Relaxed surfaces of CaNiCo2O6 (P-31m)

Miller indices refer to the conventional cell with roughly a = 4.8 Å, c = 5.6 Å. A slab's termination, or an adsorbate's site, needn't be the most stable one. Unless it was free, the lattice is the bulk crystal's, which may come from another functional.

A (11-22) slab (6 Ca, 12 Co, 6 Ni and 36 O atoms), relaxed in r2SCAN+rVV10:
60
Lattice="7.3308 0 0 0 8.3283 0 0 0 24.2009" pbc="T T F"
O 1.75 0 7.543
O 1.715 2.755 7.524
O 1.715 5.573 7.524
O 6.549 0 7.589
O 6.599 2.801 7.63
Ni 0.504 4.164 7.578
O 6.599 5.528 7.63
Co 0.428 1.405 7.664
Co 0.428 6.923 7.664
Ca 4.371 0 7.786
O 3.351 1.376 9.326
Ca 5.697 4.164 9.273
O 3.351 6.952 9.326
Ni 2.079 0 9.378
O 0.808 1.371 9.443
Co 2.065 2.781 9.379
O 0.81 4.164 9.413
O 3.347 4.164 9.35
Co 2.065 5.547 9.379
O 0.808 6.957 9.443
O 4.931 2.792 11.136
O 4.931 5.536 11.136
O 2.373 0 11.234
O 4.948 0 11.152
Ca 7.328 0 11.219
Co 3.662 1.39 11.199
Ni 3.666 4.164 11.193
Co 3.662 6.938 11.199
O 2.395 2.791 11.26
O 2.395 5.537 11.26
O 6.513 1.373 12.941
O 6.513 6.955 12.941
Ni 5.242 0 13.008
Co 5.246 2.774 13.002
Ca 1.58 4.164 12.982
O 3.96 4.164 13.049
O 6.535 4.164 12.967
Co 5.246 5.554 13.002
O 3.976 1.372 13.065
O 3.976 6.956 13.065
O 0.767 0 14.788
Co 6.842 1.383 14.822
O 0.769 2.793 14.758
Ni 6.829 4.164 14.823
O 0.769 5.536 14.758
Co 6.842 6.945 14.822
Ca 3.211 0 14.928
O 5.561 0 14.85
O 5.557 2.788 14.875
O 5.557 5.541 14.875
Ca 4.536 4.164 16.415
Co 1.149 2.759 16.537
Co 1.149 5.569 16.537
Ni 1.073 0 16.622
O 2.309 1.364 16.571
O 2.358 4.164 16.612
O 2.309 6.965 16.571
O 7.193 1.409 16.677
O 7.157 4.164 16.658
O 7.193 6.919 16.677

A (11-21) slab (5 Ca, 10 Co, 5 Ni and 30 O atoms), relaxed in r2SCAN+rVV10 with the first 17 atoms held:
50
Lattice="7.3308 0 0 -2.6 6.8543 0 0 0 25.2979" pbc="T T F"
Ca -1.023 5.766 11.173
O -0.742 2.18 11.944
O 0.835 4.483 11.92
O 2.429 6.775 11.944
Ni 6.819 0.353 12.275
Co 1.065 2.638 12.275
Co 2.642 4.923 12.275
O 1.278 0.786 12.606
O 2.873 3.077 12.63
O 4.449 5.38 12.606
Ca 4.731 1.795 13.378
O 6.589 0.512 14.125
O 0.852 2.803 14.149
O 2.412 5.063 14.149
Co 1.065 0.951 14.48
Ni 2.642 3.236 14.48
Co 4.219 5.521 14.48
O -0.548 5.438 7.402
O 3.56 0.963 7.536
O 5.093 3.184 7.536
Ni 5.305 1.398 7.853
Co -0.577 3.754 7.919
Co 1.016 6.062 7.919
O -0.266 1.918 8.196
O 1.283 4.174 8.232
O 2.843 6.423 8.196
Ca 3.145 2.889 8.742
O 5.053 1.572 9.696
O -0.714 3.885 9.736
O 0.845 6.144 9.736
Co -0.499 2.035 10.053
Ni 1.084 4.311 10.072
Co 2.651 6.599 10.053
O 7.051 0.193 10.446
O 1.305 2.498 10.407
O 2.858 4.748 10.407
O 2.881 1.402 14.828
O 4.441 3.663 14.828
O -1.322 5.972 14.751
Ca 0.547 4.682 15.656
O 2.43 3.383 16.343
O 0.865 1.089 16.387
O 4.02 5.659 16.387
Ca 6.016 0.907 16.516
Co 2.692 1.503 16.649
Co 4.281 3.805 16.649
Ni -1.49 6.088 16.722
O -1.317 4.285 16.999
O 0.257 6.565 16.999
O 4.345 2.061 17.14

A (11-20) slab (5 Ca, 10 Co, 5 Ni and 30 O atoms), relaxed in r2SCAN+rVV10:
50
Lattice="5.5336 0 0 0 8.3283 0 0 0 26.2746" pbc="T T F"
O 0.446 0 8.005
O 0.515 2.82 7.977
O 0.515 5.509 7.977
Co 1.507 1.395 8.493
Ni 1.619 4.164 8.456
Co 1.507 6.933 8.493
O 2.671 0 8.996
O 2.786 2.755 8.953
O 2.786 5.573 8.953
Ca 4.546 4.164 9.143
Ca 4.738 0 9.935
O 1.027 1.417 10.252
O 1.101 4.164 10.275
O 1.027 6.911 10.252
Ni 2.129 0 10.823
Co 2.216 2.768 10.785
Co 2.216 5.561 10.785
O 3.317 1.345 11.317
O 3.317 6.983 11.317
O 3.417 4.164 11.354
O 1.628 0 12.6
O 1.656 2.774 12.573
O 1.656 5.554 12.573
Co 2.767 1.359 13.137
Ca 0 4.164 13.137
Ni 2.767 4.164 13.137
Co 2.767 6.969 13.137
O 3.905 0 13.675
O 3.877 2.774 13.702
O 3.877 5.554 13.702
O 2.116 4.164 14.92
O 2.217 1.345 14.958
O 2.217 6.983 14.958
Ni 3.404 0 15.451
Co 3.317 2.768 15.49
Co 3.317 5.561 15.49
O 4.507 1.417 16.022
O 4.433 4.164 16
O 4.507 6.911 16.022
Ca 0.795 0 16.34
Ca 0.987 4.164 17.132
O 2.863 0 17.279
O 2.748 2.755 17.321
O 2.748 5.573 17.321
Co 4.027 1.395 17.782
Ni 3.915 4.164 17.819
Co 4.027 6.933 17.782
O 5.088 0 18.269
O 5.018 2.82 18.297
O 5.018 5.509 18.297

A (10-12) slab (10 Ca, 20 Co, 10 Ni and 60 O atoms), relaxed in r2SCAN+rVV10 with the first 40 atoms held:
100
Lattice="9.6167 0 0 0 9.9991 0 0 0 26.6531" pbc="T T F"
O 4.016 5.187 11.359
O 8.824 5.187 11.359
Co 0 6.906 11.41
Co 4.808 6.906 11.41
O 0.819 8.612 11.47
O 5.627 8.612 11.47
O 1.585 4.044 12.119
O 6.394 4.044 12.119
Co 2.404 5.75 12.179
Co 7.213 5.75 12.179
O 3.197 7.468 12.23
O 8.005 7.468 12.23
O 4.016 2.9 12.879
O 8.824 2.9 12.879
Ni 0 4.594 12.947
Ni 4.808 4.594 12.947
Ca 2.404 9.593 12.947
Ca 7.213 9.593 12.947
O 0.793 6.287 13.015
O 5.601 6.287 13.015
O 1.612 1.719 13.664
O 6.42 1.719 13.664
Co 2.404 3.437 13.715
Co 7.213 3.437 13.715
O 3.223 5.143 13.774
O 8.031 5.143 13.774
O 3.989 0.575 14.423
O 8.798 0.575 14.423
Co 0 2.281 14.483
Co 4.808 2.281 14.483
O 0.793 4 14.534
O 5.601 4 14.534
O 1.612 9.431 15.183
O 6.42 9.431 15.183
Ni 2.404 1.125 15.251
Ni 7.213 1.125 15.251
O 3.197 2.819 15.319
O 8.005 2.819 15.319
Ca 0 6.125 15.251
Ca 4.808 6.125 15.251
O 2.722 4.531 7.487
O 1.523 1.296 7.559
Co 2.098 3.05 7.95
O 4.062 0.031 8.31
O 8.75 9.95 8.333
Ni 9.517 1.616 8.43
Ca 2.496 6.49 8.42
Ni 4.877 1.671 8.503
O 0.494 3.337 8.595
O 5.584 3.304 8.742
O 1.643 8.683 9.027
Co 2.406 0.463 9.064
O 6.421 8.783 9.078
O 3.097 2.222 9.15
Co 7.235 0.458 9.262
O 8.057 2.14 9.396
Ca 7.302 4.405 9.373
O 3.996 7.548 9.807
O 8.825 7.504 9.822
O 0.815 0.88 9.92
Co 0.007 9.207 9.858
Co 4.824 9.276 9.874
O 5.633 0.966 10.012
O 6.42 6.332 10.565
O 1.628 6.381 10.563
Ni 7.216 8.034 10.59
Ni 2.411 8.093 10.632
Ca 4.587 2.999 10.735
O 8.033 9.719 10.74
O 3.181 9.799 10.695
Ca 0.203 2.789 10.873
O 8.833 8.217 15.991
O 4.027 8.29 15.984
Co 9.613 9.933 16.027
Co 4.816 9.974 16.038
O 0.796 1.646 16.051
O 5.641 1.676 16.076
O 1.606 7.101 16.701
O 3.174 0.541 16.845
O 8.008 0.503 16.835
O 6.378 7.088 16.754
Co 2.398 8.809 16.788
Co 7.204 8.783 16.808
O 8.86 5.844 17.347
O 4.094 6.053 17.483
Ni 0.004 7.612 17.595
Ni 4.805 7.701 17.594
O 0.8 9.305 17.596
O 5.637 9.36 17.615
Ca 1.972 2.542 17.712
Ca 7.583 2.716 17.652
O 1.869 4.747 18.003
Co 7.277 6.252 18.108
Co 2.468 6.428 18.149
O 7.967 7.999 18.341
O 3.199 8.134 18.371
O 9.565 3.208 18.521
O 6.961 4.703 18.635
Co 0.206 4.947 18.554
O 0.813 6.702 19.035
